Relaxed point defects in GeSe2 (P21/c)

Each is one defect in a periodic cell, named by the atoms that it adds and removes. Nearby atoms may have rearranged, and its site needn't be the most stable one. Unless it was free, the lattice is the bulk crystal's, which may come from another functional.

One interstitial Mg atom (Ge32MgSe64, charge -1, atomic moments summing to 0.6 μB), relaxed in r2SCAN+rVV10:
97
Lattice="6.8346 0 11.8585 7.235 0 -11.8267 0 16.9374 0" pbc="T T T"
Se 8.488 0.476 -9.565
Ge 6.168 0.034 -9.383
Ge 6.095 10.929 -9.279
Ge 8.4 2.612 -8.498
Se 5.762 8.703 -8.534
Ge 8.07 8.464 -7.954
Se 6.111 12.496 -7.484
Se 5.312 16.26 -7.282
Se 6.56 2.69 -7.007
Se 8.599 6.398 -6.89
Se 8.607 10.3 -6.657
Se 4.126 14.031 -5.053
Se 7.839 14.188 -4.997
Se 5.399 10.342 -4.772
Se 11.251 14.075 -4.801
Se 9.172 0.581 -4.531
Se 4.817 6.547 -4.524
Se 8.187 4.24 -4.254
Se 8.308 8.033 -3.673
Ge 5.927 14.347 -3.603
Ge 5.952 8.417 -3.526
Se 11.868 2.99 -3.396
Ge 9.53 2.555 -3.251
Ge 9.425 13.673 -3.339
Se 4.765 2.938 -3.18
Ge 2.414 2.575 -3.11
Ge 2.529 13.755 -3.149
Ge 11.841 5.248 -2.683
Ge 11.727 11.044 -2.682
Ge 4.781 5.227 -2.574
Ge 8.268 5.925 -2.603
Ge 4.585 11.026 -2.631
Se 2.253 11.41 -2.576
Se 9.383 11.42 -2.619
Se 5.855 16.526 -2.593
Ge 8.191 16.857 -2.458
Se 12.745 16.55 -2.168
Se 5.789 12.904 -1.746
Se 12.951 12.782 -1.584
Se 12.166 9.062 -1.451
Se 5.176 9.091 -1.382
Se 9.302 15.027 -1.409
Se 8.669 1.846 -1.151
Se 10.074 5.575 -1.136
Se 3.023 5.71 -1.056
Se 1.451 2.101 -0.988
Se 6.495 5.757 -1.038
Se 2.167 15.212 -0.885
Se 4.097 11.595 0.682
Se 7.76 11.335 0.88
Se 11.17 11.425 1.094
Mg 0.99 13.84 1.078
Se 5.334 15.076 1.075
Se 0.819 11.193 1.219
Se 12.593 14.94 1.231
Se 9.035 7.859 1.319
Se 11.74 1.749 1.394
Se 4.695 1.934 1.383
Se 8.144 4.117 1.604
Se 1.152 4.26 1.653
Se 2.038 8.057 1.789
Ge 5.784 11.159 2.181
Se 8.194 0.386 2.285
Ge 5.838 0.065 2.352
Se 11.714 5.431 2.557
Ge 9.371 5.896 2.619
Ge 9.332 11.736 2.568
Se 4.702 5.56 2.698
Ge 2.357 5.967 2.837
Ge 2.641 11.307 3.102
Se 5.685 8.964 3.189
Ge 4.522 14.382 3.201
Ge 8.173 2.514 3.327
Ge 11.693 3.179 3.286
Ge 4.69 3.281 3.321
Se 9.324 13.988 3.337
Ge 8.01 8.563 3.366
Se 2.205 13.865 3.43
Ge 11.677 14.235 3.406
Se 5.822 12.606 4.092
Se 9.167 10.341 4.459
Se 5.001 16.349 4.471
Se 8.433 6.612 4.68
Se 9.952 2.785 4.839
Se 6.39 2.73 4.865
Se 2.928 2.874 4.857
Se 5.377 10.432 7.025
Se 7.594 14.314 7.132
Se 4.643 6.632 7.235
Se 8.111 4.311 7.563
Se 8.851 0.482 7.695
Se 8.161 8.079 8.194
Ge 5.817 8.453 8.252
Ge 5.753 14.44 8.565
Ge 8.112 5.957 9.25
Ge 7.841 0.017 9.826
Se 6.277 5.762 10.733

One interstitial Mg atom (Ge32MgSe64, charge +1, atomic moments summing to 0.6 μB), relaxed in r2SCAN+rVV10:
97
Lattice="6.8346 0 11.8585 7.235 0 -11.8267 0 16.9374 0" pbc="T T T"
Se 7.855 11.166 -10.688
Se 8.524 0.404 -9.503
Ge 6.192 0.059 -9.385
Ge 5.989 10.968 -9.203
Ge 8.431 2.586 -8.522
Se 5.853 8.795 -8.292
Ge 8.211 8.417 -8.155
Se 6.121 12.576 -7.465
Se 5.302 16.323 -7.284
Se 6.602 2.701 -7.022
Se 8.67 6.378 -7.029
Se 9.216 10.187 -6.988
Se 5.471 10.405 -4.753
Se 11.094 14.099 -4.778
Se 7.677 14.174 -4.783
Se 4.059 14.118 -4.731
Se 4.826 6.593 -4.583
Se 9.102 0.591 -4.473
Se 8.2 4.274 -4.291
Se 8.326 8.065 -3.692
Ge 5.979 8.42 -3.553
Se 11.859 3.011 -3.426
Ge 9.523 2.594 -3.252
Se 4.82 2.964 -3.349
Ge 5.88 14.396 -3.259
Ge 2.481 2.591 -3.232
Ge 2.29 13.623 -3.244
Ge 9.359 13.68 -3.205
Ge 4.809 5.235 -2.654
Ge 11.84 5.262 -2.687
Ge 8.29 5.942 -2.63
Ge 4.653 11.02 -2.612
Ge 11.703 11.012 -2.595
Se 2.277 11.394 -2.493
Se 9.367 11.428 -2.472
Ge 8.218 16.917 -2.351
Se 5.861 16.576 -2.322
Se 12.876 12.861 -1.551
Se 5.838 12.793 -1.538
Se 5.13 9.039 -1.403
Se 12.2 9.041 -1.393
Se 2.246 15.056 -1.285
Se 9.331 15.076 -1.308
Se 8.708 1.935 -1.113
Se 1.608 1.955 -1.098
Se 3.039 5.621 -1.123
Se 10.077 5.613 -1.14
Se 6.496 5.767 -1.092
Mg 0.765 13.78 0.658
Se 3.986 11.123 0.99
Se 5.426 15.085 1.04
Se 7.631 11.294 1.119
Se 11.071 11.402 1.159
Se 12.501 14.999 1.203
Se 4.746 1.927 1.325
Se 11.797 1.776 1.392
Se 9.02 7.908 1.445
Se 1.942 7.903 1.538
Se 1.15 4.154 1.561
Se 8.162 4.179 1.606
Ge 5.89 0.09 2.327
Se 8.243 0.399 2.305
Se 11.781 5.463 2.509
Ge 5.749 10.984 2.515
Se 4.72 5.538 2.568
Ge 2.368 5.876 2.68
Ge 9.441 5.901 2.655
Ge 9.301 11.729 2.717
Ge 2.406 11.605 2.854
Se 2.047 14.129 3.023
Ge 4.436 14.458 3.098
Ge 8.213 2.553 3.305
Ge 11.75 3.226 3.271
Ge 4.724 3.28 3.263
Se 9.339 14.003 3.412
Ge 11.682 14.302 3.407
Ge 8.138 8.52 3.575
Se 5.796 8.889 3.652
Se 5.416 12.597 4.233
Se 4.941 16.374 4.413
Se 9.289 10.347 4.616
Se 6.407 2.724 4.822
Se 2.965 2.889 4.812
Se 9.992 2.858 4.814
Se 8.631 6.547 4.796
Se 7.46 14.196 7.046
Se 5.361 10.475 7.107
Se 4.632 6.672 7.243
Se 8.884 0.555 7.444
Se 8.066 4.297 7.534
Se 8.17 8.087 8.187
Ge 5.826 8.458 8.28
Ge 5.641 14.437 8.525
Ge 8.114 5.946 9.218
Ge 7.91 0.021 9.537
Se 5.578 16.568 9.578
Se 6.293 5.766 10.716

One interstitial Be atom (BeGe32Se64, charge +2), loosely relaxed in r2SCAN+rVV10:
97
Lattice="6.8346 0 11.8585 7.235 0 -11.8267 0 16.9374 0" pbc="T T T"
Se 7.806 11.083 -10.709
Ge 6.146 0.018 -9.572
Ge 5.981 10.942 -9.203
Ge 8.368 2.598 -8.264
Ge 8.219 8.414 -8.305
Se 5.884 8.793 -8.186
Se 6.103 12.584 -7.51
Se 5.41 16.334 -7.414
Se 8.728 6.388 -7.154
Se 9.446 10.163 -7.243
Se 6.48 2.754 -6.923
Se 5.467 10.405 -4.776
Se 11.143 14.012 -4.766
Se 4.118 14.096 -4.762
Se 7.694 14.215 -4.769
Se 9.054 0.602 -4.466
Se 4.798 6.589 -4.52
Se 8.187 4.301 -4.275
Se 8.329 8.09 -3.709
Ge 5.981 8.448 -3.551
Se 11.847 2.993 -3.417
Ge 9.505 2.599 -3.252
Ge 5.892 14.407 -3.253
Ge 2.533 2.624 -3.217
Ge 2.359 13.699 -3.224
Ge 9.379 13.69 -3.202
Se 4.855 2.948 -3.124
Ge 11.846 5.24 -2.676
Ge 4.82 5.268 -2.575
Ge 8.31 5.983 -2.625
Ge 11.687 11.042 -2.61
Ge 4.675 11.057 -2.631
Se 2.332 11.468 -2.465
Se 9.352 11.451 -2.439
Ge 8.21 16.915 -2.323
Se 5.861 16.547 -2.215
Se 12.996 12.748 -1.562
Se 5.947 12.769 -1.57
Se 12.137 9.042 -1.409
Se 5.146 9.074 -1.409
Se 2.306 15.093 -1.288
Se 9.383 15.102 -1.308
Se 1.335 2 -1.147
Se 8.707 1.955 -1.113
Se 3.02 5.64 -1.069
Se 10.09 5.636 -1.135
Se 6.525 5.844 -1.061
Be 2.253 2.018 0.902
Se 7.61 11.248 1.147
Se 5.155 14.972 1.089
Se 12.601 14.963 1.103
Se 4.023 11.347 1.182
Se 11.064 11.346 1.153
Se 11.914 1.876 1.273
Se 4.537 1.987 1.258
Se 1.845 7.852 1.351
Se 8.983 7.907 1.463
Se 1.203 3.975 1.62
Se 8.167 4.184 1.552
Se 7.964 0.417 2.069
Ge 5.644 16.926 2.284
Se 1.367 0.484 2.373
Se 4.781 5.549 2.495
Se 11.734 5.456 2.554
Ge 2.451 5.93 2.565
Ge 9.39 5.908 2.672
Ge 5.815 11.05 2.675
Ge 2.229 11.607 2.714
Ge 9.312 11.754 2.701
Ge 8.155 2.51 3.188
Ge 11.703 3.201 3.227
Ge 11.742 14.318 3.248
Ge 4.664 3.333 3.28
Ge 4.453 14.324 3.287
Se 9.387 14.027 3.385
Se 2.145 13.836 3.531
Ge 8.121 8.543 3.598
Se 5.777 8.911 3.708
Se 5.893 12.739 4.327
Se 4.85 16.387 4.445
Se 9.277 10.373 4.617
Se 9.949 2.62 4.699
Se 6.383 2.698 4.746
Se 8.568 6.54 4.805
Se 2.98 3.007 4.923
Se 5.285 10.432 7.074
Se 7.517 14.272 7.074
Se 4.672 6.618 7.243
Se 8.892 0.619 7.469
Se 8.133 4.316 7.552
Se 8.145 8.112 8.227
Ge 5.785 8.46 8.284
Ge 5.672 14.36 8.563
Ge 8.108 5.977 9.245
Ge 7.929 16.824 9.511
Se 5.591 16.535 9.55
Se 6.303 5.7 10.74

One interstitial Be atom (BeGe32Se64), loosely relaxed in r2SCAN+rVV10:
97
Lattice="6.8346 0 11.8585 7.235 0 -11.8267 0 16.9374 0" pbc="T T T"
Se 8.381 0.393 -9.632
Ge 6.04 0.02 -9.499
Ge 6.082 10.964 -9.095
Ge 8.337 2.531 -8.598
Se 5.771 8.77 -8.195
Ge 8.104 8.378 -7.94
Se 6.003 12.623 -7.402
Se 5.221 16.369 -7.345
Se 6.529 2.763 -7.087
Se 8.644 6.304 -6.933
Se 8.82 10.167 -6.519
Se 5.39 10.392 -4.798
Se 7.789 14.311 -4.812
Se 4.195 14.145 -4.725
Se 11.277 14.102 -4.744
Se 4.78 6.603 -4.616
Se 9.113 0.578 -4.442
Se 8.192 4.242 -4.294
Se 8.284 8.064 -3.719
Ge 5.931 8.422 -3.595
Se 4.811 2.987 -3.452
Se 11.886 3.051 -3.491
Ge 2.46 2.649 -3.342
Ge 9.564 2.601 -3.264
Ge 9.477 13.725 -3.253
Ge 6.002 14.522 -3.282
Ge 2.414 13.805 -3.198
Ge 4.794 5.229 -2.699
Ge 11.85 5.295 -2.73
Ge 8.281 5.938 -2.663
Ge 4.674 11.032 -2.632
Ge 11.844 11.1 -2.622
Se 9.499 11.471 -2.556
Se 2.389 11.592 -2.364
Ge 8.306 16.93 -2.282
Se 5.942 16.59 -2.153
Se 6.306 12.663 -1.807
Se 13.108 12.793 -1.518
Se 5.176 9.066 -1.423
Se 12.224 9.091 -1.413
Se 9.422 15.059 -1.299
Se 2.348 15.212 -1.309
Se 1.624 2.072 -1.19
Se 10.08 5.637 -1.181
Se 8.805 1.974 -1.097
Se 3.039 5.6 -1.148
Se 6.478 5.769 -1.137
Be 6.097 12.712 0.496
Se 4.243 11.615 0.71
Se 7.676 11.282 0.924
Se 11.193 11.354 1.21
Se 5.217 14.795 1.183
Se 12.429 14.95 1.188
Se 4.72 1.677 1.305
Se 11.705 1.836 1.319
Se 8.797 7.882 1.301
Se 8.032 4.154 1.545
Se 0.907 11.163 1.536
Se 1.07 4.206 1.575
Se 1.98 8.024 1.784
Se 8.299 0.352 2.164
Ge 5.977 16.837 2.312
Se 4.659 5.377 2.535
Se 11.602 5.527 2.496
Ge 9.245 11.801 2.537
Ge 9.243 5.932 2.596
Ge 2.331 5.869 2.748
Ge 4.69 10.907 2.891
Ge 8.161 2.501 3.21
Ge 4.649 3.107 3.205
Ge 11.668 3.262 3.202
Ge 11.62 14.337 3.34
Ge 7.847 8.601 3.375
Se 5.45 8.708 3.423
Se 9.269 14 3.416
Ge 2.335 11.437 3.457
Ge 4.575 14.216 3.47
Se 2.277 13.803 3.836
Se 5.956 12.451 4.178
Se 9.026 10.363 4.424
Se 5.19 16.27 4.486
Se 2.888 2.753 4.748
Se 9.908 2.845 4.734
Se 8.338 6.641 4.667
Se 6.37 2.617 4.75
Se 5.484 10.494 7.083
Se 7.563 14.255 7.076
Se 4.666 6.718 7.218
Se 8.833 0.632 7.343
Se 8.07 4.388 7.445
Se 8.205 8.12 8.207
Ge 5.865 8.493 8.281
Ge 5.778 14.436 8.626
Ge 8.121 5.969 9.191
Ge 8 0.069 9.501
Se 5.666 16.588 9.62
Se 6.297 5.76 10.688

One interstitial Be atom (BeGe32Se64, charge +1, atomic moments summing to 0.7 μB), loosely relaxed in r2SCAN+rVV10:
97
Lattice="6.8346 0 11.8585 7.235 0 -11.8267 0 16.9374 0" pbc="T T T"
Se 7.796 11.127 -10.712
Ge 6.203 0.018 -9.565
Ge 5.978 10.946 -9.205
Ge 8.227 8.413 -8.318
Ge 8.426 2.607 -8.168
Se 5.888 8.797 -8.198
Se 6.076 12.567 -7.492
Se 5.454 16.329 -7.405
Se 9.446 10.174 -7.257
Se 8.762 6.409 -7.164
Se 6.455 2.723 -6.926
Se 10.171 2.997 -6.719
Se 5.442 10.387 -4.777
Se 11.132 14.076 -4.773
Se 7.687 14.233 -4.762
Se 4.114 14.13 -4.746
Se 4.792 6.584 -4.509
Se 9.005 0.608 -4.45
Se 8.186 4.341 -4.256
Se 8.312 8.097 -3.646
Ge 5.964 8.44 -3.533
Se 11.824 2.994 -3.407
Ge 9.475 2.607 -3.25
Ge 2.523 2.622 -3.199
Se 4.851 2.953 -3.153
Ge 2.347 13.726 -3.22
Ge 9.383 13.713 -3.201
Ge 5.893 14.419 -3.234
Ge 11.829 5.239 -2.664
Ge 4.819 5.263 -2.561
Ge 8.285 5.982 -2.571
Ge 4.652 11.055 -2.638
Ge 11.697 11.056 -2.623
Se 2.311 11.487 -2.48
Se 9.36 11.463 -2.47
Ge 8.206 16.917 -2.291
Se 5.854 16.538 -2.161
Se 5.945 12.748 -1.579
Se 12.99 12.772 -1.573
Se 5.1 9.071 -1.405
Se 12.14 9.062 -1.407
Se 2.28 15.097 -1.269
Se 9.383 15.094 -1.286
Se 1.318 2.01 -1.128
Se 8.711 1.96 -1.095
Se 3.002 5.627 -1.07
Se 10.09 5.649 -1.105
Se 6.493 5.849 -1.014
Be 2.35 1.948 0.892
Se 4.581 1.862 0.914
Se 7.61 11.267 1.149
Se 11.062 11.341 1.144
Se 5.209 14.888 1.076
Se 12.639 14.953 1.119
Se 4.025 11.335 1.186
Se 11.879 1.825 1.286
Se 1.836 7.852 1.344
Se 9.018 7.906 1.462
Se 8.191 4.167 1.555
Se 1.341 3.929 1.669
Se 7.945 0.41 2.011
Ge 5.601 0.021 2.132
Se 1.399 0.485 2.404
Se 4.836 5.604 2.506
Se 11.745 5.432 2.564
Ge 2.536 5.95 2.562
Ge 9.403 5.892 2.667
Ge 5.821 11.059 2.684
Ge 2.233 11.626 2.71
Ge 9.318 11.764 2.697
Ge 8.069 2.483 3.191
Ge 11.688 3.17 3.233
Ge 4.559 3.273 3.206
Ge 4.485 14.344 3.275
Ge 11.761 14.324 3.257
Se 9.401 14.04 3.371
Se 2.171 13.855 3.507
Ge 8.143 8.541 3.59
Se 5.798 8.911 3.696
Se 5.876 12.731 4.348
Se 4.864 16.44 4.342
Se 9.293 10.38 4.611
Se 9.9 2.619 4.674
Se 6.326 2.684 4.741
Se 8.603 6.549 4.807
Se 5.298 10.429 7.067
Se 7.508 14.276 7.066
Se 4.663 6.616 7.251
Se 8.898 0.615 7.484
Se 8.106 4.297 7.555
Se 8.138 8.107 8.235
Ge 5.78 8.456 8.287
Ge 5.666 14.389 8.554
Ge 8.096 5.964 9.238
Ge 7.925 16.848 9.531
Se 5.586 16.554 9.557
Se 6.297 5.693 10.743

One interstitial Ni atom (Ge32NiSe64, charge +2, atomic moments summing to 1.8 μB), relaxed in r2SCAN+rVV10:
97
Lattice="6.8346 0 11.8585 7.235 0 -11.8267 0 16.9374 0" pbc="T T T"
Se 7.722 11.111 -10.785
Se 8.348 0.443 -9.655
Ge 6.009 0.053 -9.47
Ge 5.996 11.012 -9.123
Ge 8.343 2.57 -8.592
Ge 8.354 8.542 -8.263
Se 6.009 8.875 -8.097
Se 6.204 12.687 -7.48
Se 9.502 10.469 -7.31
Se 5.256 16.391 -7.286
Se 6.557 2.745 -7.055
Se 8.927 6.611 -7.03
Se 5.5 10.515 -4.708
Se 4.044 14.071 -4.738
Se 4.786 6.697 -4.633
Se 7.602 14.133 -4.591
Se 11.047 14.19 -4.602
Se 8.922 0.593 -4.451
Se 8.188 4.358 -4.389
Se 8.332 8.132 -3.664
Ge 5.987 8.471 -3.585
Se 4.815 3.031 -3.504
Se 11.757 2.953 -3.435
Ge 2.494 2.59 -3.264
Ge 9.406 2.624 -3.3
Ge 2.274 13.634 -3.228
Ge 5.754 14.489 -3.184
Ge 9.33 13.733 -3.022
Ge 11.781 5.193 -2.671
Ge 4.766 5.275 -2.743
Ge 8.27 5.97 -2.675
Ge 4.534 10.977 -2.609
Ge 11.648 11.041 -2.491
Se 2.193 11.383 -2.491
Ge 8.111 0.043 -2.287
Se 9.312 11.479 -2.301
Se 5.744 16.609 -2.161
Se 12.922 12.777 -1.459
Se 5.101 9.009 -1.428
Se 5.624 12.84 -1.448
Se 12.109 9.028 -1.314
Se 2.997 5.56 -1.182
Se 6.448 5.791 -1.171
Se 2.232 14.912 -1.215
Se 9.267 15.199 -1.18
Se 1.736 1.986 -1.075
Se 8.572 2.055 -1.144
Se 10.01 5.592 -1.145
Ni 3.953 13.625 0.281
Se 4.064 11.182 1.051
Se 7.595 11.333 1.249
Se 12.346 14.984 1.226
Se 4.7 1.727 1.258
Se 11.018 11.349 1.286
Se 5.936 14.781 1.279
Se 11.64 1.841 1.368
Se 1.949 7.913 1.42
Se 8.953 7.908 1.462
Se 8.095 4.179 1.566
Se 1.041 4.259 1.597
Se 8.303 0.402 2.255
Ge 5.971 0.058 2.351
Se 4.73 5.408 2.389
Se 11.713 5.502 2.487
Ge 2.214 11.662 2.511
Se 2.516 14.054 2.45
Ge 2.413 5.909 2.634
Ge 9.377 5.882 2.639
Ge 5.802 10.93 2.708
Ge 9.292 11.71 2.871
Ge 4.662 3.175 3.161
Ge 8.196 2.563 3.267
Ge 11.692 3.264 3.251
Ge 4.783 14.305 3.336
Ge 11.651 14.368 3.41
Ge 8.08 8.452 3.603
Se 5.705 8.778 3.639
Se 9.319 13.925 3.683
Se 5.58 12.45 4.51
Se 5.061 16.342 4.476
Se 6.338 2.642 4.738
Se 2.912 2.83 4.716
Se 9.18 10.258 4.72
Se 9.927 2.918 4.804
Se 8.526 6.46 4.786
Se 7.395 14.238 7.138
Se 5.176 10.407 7.181
Se 4.563 6.63 7.286
Se 8.881 0.528 7.47
Se 7.963 4.225 7.527
Se 8.059 8.05 8.204
Ge 5.716 8.42 8.36
Ge 5.626 14.427 8.7
Ge 8.035 5.891 9.196
Ge 8.035 0.016 9.622
Se 5.704 16.551 9.783
Se 6.24 5.689 10.723

One interstitial Ni atom (Ge32NiSe64, charge +4), relaxed in r2SCAN+rVV10:
97
Lattice="6.8346 0 11.8585 7.235 0 -11.8267 0 16.9374 0" pbc="T T T"
Se 7.758 11.143 -10.616
Se 8.269 0.308 -9.541
Ge 5.898 16.923 -9.424
Ge 5.965 10.972 -9.068
Ge 8.231 2.412 -8.506
Ge 8.304 8.504 -8.225
Se 5.958 8.823 -8.036
Se 6.034 12.612 -7.371
Se 9.534 10.265 -7.206
Se 5.132 16.369 -7.243
Se 6.438 2.81 -7.052
Se 8.906 6.456 -7.121
Se 9.985 2.925 -7.019
Se 5.345 10.405 -4.751
Se 7.794 14.242 -4.751
Se 4.765 6.588 -4.576
Se 4.201 14.082 -4.648
Se 11.306 14.289 -4.645
Se 9.013 0.608 -4.509
Se 8.199 4.348 -4.383
Se 8.291 8.126 -3.804
Se 11.838 3.065 -3.632
Ge 5.94 8.442 -3.576
Ge 2.577 2.635 -3.421
Ge 9.509 2.63 -3.362
Se 4.928 2.894 -3.363
Ge 9.506 13.755 -3.193
Ge 6.019 14.387 -3.191
Ge 2.466 13.773 -3.068
Ge 11.861 5.282 -2.805
Ge 4.943 5.166 -2.723
Ge 8.351 6.015 -2.728
Ge 4.701 11.042 -2.552
Ge 11.869 11.131 -2.545
Se 9.522 11.492 -2.502
Ge 8.29 0.016 -2.318
Se 2.385 11.553 -2.265
Ge 1.325 0.012 -2.16
Se 5.961 16.498 -2.087
Se 6.116 12.688 -1.558
Se 5.172 9.013 -1.395
Se 13.037 12.874 -1.396
Se 12.253 9.112 -1.347
Se 9.468 15.143 -1.279
Se 8.776 2.04 -1.188
Se 1.588 2.317 -1.234
Se 10.132 5.7 -1.237
Se 6.567 5.807 -1.16
Se 3.103 5.544 -1.149
Se 2.507 15.175 -1.133
Ni 3.058 3.492 0.302
Se 5.393 14.767 1.146
Se 4.007 11.349 1.189
Se 7.578 11.254 1.213
Se 4.119 1.537 1.336
Se 11.633 1.792 1.321
Se 11.037 11.34 1.275
Se 12.286 14.92 1.275
Se 1.755 7.923 1.367
Se 8.961 7.973 1.407
Se 0.977 4.029 1.494
Se 8.107 4.231 1.459
Se 4.311 4.883 1.763
Se 8.126 0.503 1.92
Ge 5.916 16.757 2.245
Se 11.693 5.477 2.477
Ge 2.168 5.907 2.49
Ge 9.357 5.946 2.563
Ge 5.762 11.002 2.718
Ge 2.238 11.689 2.734
Ge 9.257 11.74 2.799
Ge 8.08 2.584 3.117
Ge 4.464 2.932 3.22
Ge 11.59 3.228 3.187
Ge 4.499 14.299 3.333
Se 2.169 13.939 3.48
Ge 11.566 14.326 3.46
Ge 8.098 8.52 3.566
Se 9.223 13.959 3.619
Se 5.75 8.848 3.713
Se 5.776 12.629 4.442
Se 5.05 16.373 4.406
Se 6.284 2.747 4.664
Se 9.815 2.756 4.687
Se 8.595 6.518 4.733
Se 9.237 10.307 4.671
Se 4.786 6.782 7.209
Se 5.615 10.551 7.189
Se 7.591 14.301 7.248
Se 8.217 4.374 7.366
Se 8.879 0.546 7.486
Se 8.303 8.103 8.339
Ge 5.949 8.526 8.369
Ge 5.79 14.541 8.766
Ge 8.117 5.903 9.159
Se 5.806 16.673 9.868
Se 6.315 5.651 10.644

One interstitial Ni atom (Ge32NiSe64), loosely relaxed in r2SCAN+rVV10:
97
Lattice="6.8346 0 11.8585 7.235 0 -11.8267 0 16.9374 0" pbc="T T T"
Se 7.776 11.183 -10.687
Ge 6.179 16.878 -9.557
Ge 5.965 10.976 -9.177
Ge 8.584 2.453 -8.56
Ge 8.273 8.462 -8.27
Se 5.924 8.82 -8.186
Se 6.017 12.602 -7.479
Se 5.285 16.329 -7.406
Se 9.439 10.254 -7.211
Se 6.686 2.635 -7.147
Se 8.757 6.475 -7.093
Se 11.131 14.034 -4.755
Se 7.674 14.212 -4.775
Se 5.493 10.433 -4.744
Se 4.089 14.1 -4.743
Se 4.836 6.631 -4.559
Se 9.053 0.604 -4.49
Se 8.202 4.318 -4.316
Se 8.337 8.102 -3.63
Ge 5.988 8.46 -3.531
Se 11.847 2.992 -3.429
Ge 9.501 2.605 -3.281
Se 4.845 2.975 -3.277
Ge 5.875 14.42 -3.253
Ge 2.502 2.614 -3.167
Ge 2.332 13.721 -3.194
Ge 9.363 13.701 -3.207
Ge 11.84 5.242 -2.698
Ge 4.813 5.26 -2.638
Ge 8.295 5.953 -2.623
Ge 4.673 11.072 -2.605
Ge 11.688 11.051 -2.614
Se 2.332 11.474 -2.45
Se 9.347 11.458 -2.448
Ge 8.192 16.932 -2.352
Se 5.842 16.576 -2.256
Se 5.939 12.798 -1.55
Se 12.974 12.754 -1.555
Se 12.139 9.046 -1.416
Se 5.124 9.075 -1.395
Se 2.264 15.094 -1.265
Se 9.351 15.117 -1.319
Se 1.411 2.017 -1.061
Se 8.688 1.968 -1.141
Se 3.039 5.646 -1.118
Se 10.083 5.599 -1.142
Se 6.504 5.79 -1.081
Se 7.587 11.2 1.149
Se 12.401 14.902 1.135
Se 5.212 15.036 1.121
Se 11.926 1.793 1.234
Ni 2.147 2.087 1.199
Se 3.996 11.347 1.181
Se 11.032 11.328 1.174
Se 4.529 2.011 1.326
Se 1.927 7.924 1.417
Se 8.999 7.867 1.445
Se 1.118 4.215 1.527
Se 8.184 4.161 1.563
Se 8.04 0.401 2.151
Se 1.339 0.125 2.266
Ge 5.68 0.085 2.321
Se 11.799 5.439 2.484
Se 4.779 5.557 2.545
Ge 2.423 5.912 2.595
Ge 9.456 5.862 2.646
Ge 5.785 11.021 2.67
Ge 2.221 11.661 2.727
Ge 9.274 11.704 2.722
Ge 8.225 2.509 3.232
Ge 11.824 3.164 3.15
Ge 4.734 3.332 3.318
Ge 11.609 14.325 3.294
Ge 4.485 14.367 3.287
Se 2.169 13.889 3.514
Se 9.265 13.95 3.466
Ge 8.114 8.478 3.573
Se 5.764 8.865 3.673
Se 5.845 12.699 4.328
Se 4.891 16.386 4.482
Se 9.26 10.297 4.617
Se 10.06 2.72 4.688
Se 6.466 2.725 4.8
Se 8.612 6.497 4.781
Se 2.995 2.969 4.88
Se 5.278 10.432 7.07
Se 7.486 14.215 7.08
Se 4.619 6.639 7.228
Se 8.871 0.618 7.485
Se 8.118 4.307 7.536
Se 8.126 8.101 8.191
Ge 5.774 8.452 8.272
Ge 5.663 14.387 8.579
Ge 8.111 5.958 9.214
Se 5.586 16.542 9.578
Ge 7.932 16.905 9.574
Se 6.288 5.737 10.706

One interstitial Ni atom (Ge32NiSe64, charge +1, atomic moments summing to 0.9 μB), loosely relaxed in r2SCAN+rVV10:
97
Lattice="6.8346 0 11.8585 7.235 0 -11.8267 0 16.9374 0" pbc="T T T"
Se 7.797 11.139 -10.684
Ge 6.203 16.866 -9.575
Se 8.617 0.222 -9.412
Ge 5.976 10.946 -9.182
Ge 8.552 2.516 -8.562
Ge 8.264 8.45 -8.249
Se 5.916 8.787 -8.187
Se 6.045 12.573 -7.479
Se 5.358 16.318 -7.426
Se 9.431 10.239 -7.188
Se 6.669 2.723 -7.142
Se 8.752 6.438 -7.089
Se 5.453 10.408 -4.755
Se 11.105 13.988 -4.774
Se 7.652 14.215 -4.769
Se 4.073 14.136 -4.731
Se 9.029 0.591 -4.484
Se 4.816 6.589 -4.524
Se 8.14 4.284 -4.293
Se 8.315 8.091 -3.663
Se 11.827 2.997 -3.475
Ge 5.966 8.448 -3.528
Ge 9.485 2.595 -3.284
Ge 2.46 2.64 -3.159
Ge 2.316 13.733 -3.189
Ge 9.341 13.678 -3.21
Ge 5.863 14.426 -3.239
Se 4.798 2.951 -3.089
Ge 11.83 5.24 -2.719
Ge 4.798 5.27 -2.571
Ge 8.28 5.954 -2.634
Ge 11.648 11.035 -2.624
Ge 4.658 11.073 -2.613
Se 9.31 11.441 -2.438
Se 2.317 11.491 -2.441
Ge 8.2 16.918 -2.334
Se 5.849 16.568 -2.209
Se 12.961 12.727 -1.571
Se 5.928 12.79 -1.553
Se 12.115 9.03 -1.437
Se 5.123 9.087 -1.392
Se 2.22 15.131 -1.269
Se 9.356 15.093 -1.318
Se 10.073 5.592 -1.162
Se 1.245 2.026 -1.128
Se 8.712 1.956 -1.129
Se 3.019 5.761 -1.088
Se 6.512 5.821 -1.052
Ni 2.262 1.991 1.044
Se 12.514 14.884 1.115
Se 5.174 15.028 1.122
Se 11.983 1.784 1.213
Se 7.596 11.223 1.153
Se 11.052 11.319 1.167
Se 4.011 11.361 1.204
Se 4.632 2.02 1.327
Se 1.952 7.917 1.439
Se 8.98 7.881 1.439
Se 1.281 4.182 1.51
Se 8.171 4.151 1.565
Se 8.038 0.381 2.129
Ge 5.694 0.042 2.332
Se 11.767 5.424 2.436
Se 4.851 5.588 2.591
Ge 9.431 5.876 2.632
Ge 2.505 5.954 2.641
Ge 5.806 11.041 2.687
Ge 2.224 11.641 2.741
Ge 9.298 11.721 2.712
Ge 11.809 3.165 3.127
Ge 8.223 2.489 3.22
Ge 4.774 3.352 3.337
Ge 11.678 14.302 3.272
Ge 4.472 14.352 3.303
Se 9.327 13.982 3.421
Se 2.158 13.869 3.548
Ge 8.132 8.502 3.583
Se 5.783 8.891 3.706
Se 5.884 12.73 4.335
Se 4.886 16.388 4.485
Se 9.281 10.326 4.616
Se 10.069 2.665 4.661
Se 6.482 2.697 4.815
Se 2.995 2.974 4.845
Se 8.642 6.513 4.782
Se 5.231 10.44 7.051
Se 7.479 14.247 7.081
Se 4.626 6.626 7.206
Se 8.844 0.649 7.49
Se 8.151 4.352 7.532
Se 8.103 8.133 8.156
Ge 5.746 8.463 8.244
Ge 5.629 14.352 8.56
Ge 8.112 6.015 9.211
Se 5.512 16.521 9.539
Ge 7.845 16.885 9.531
Se 6.285 5.739 10.684
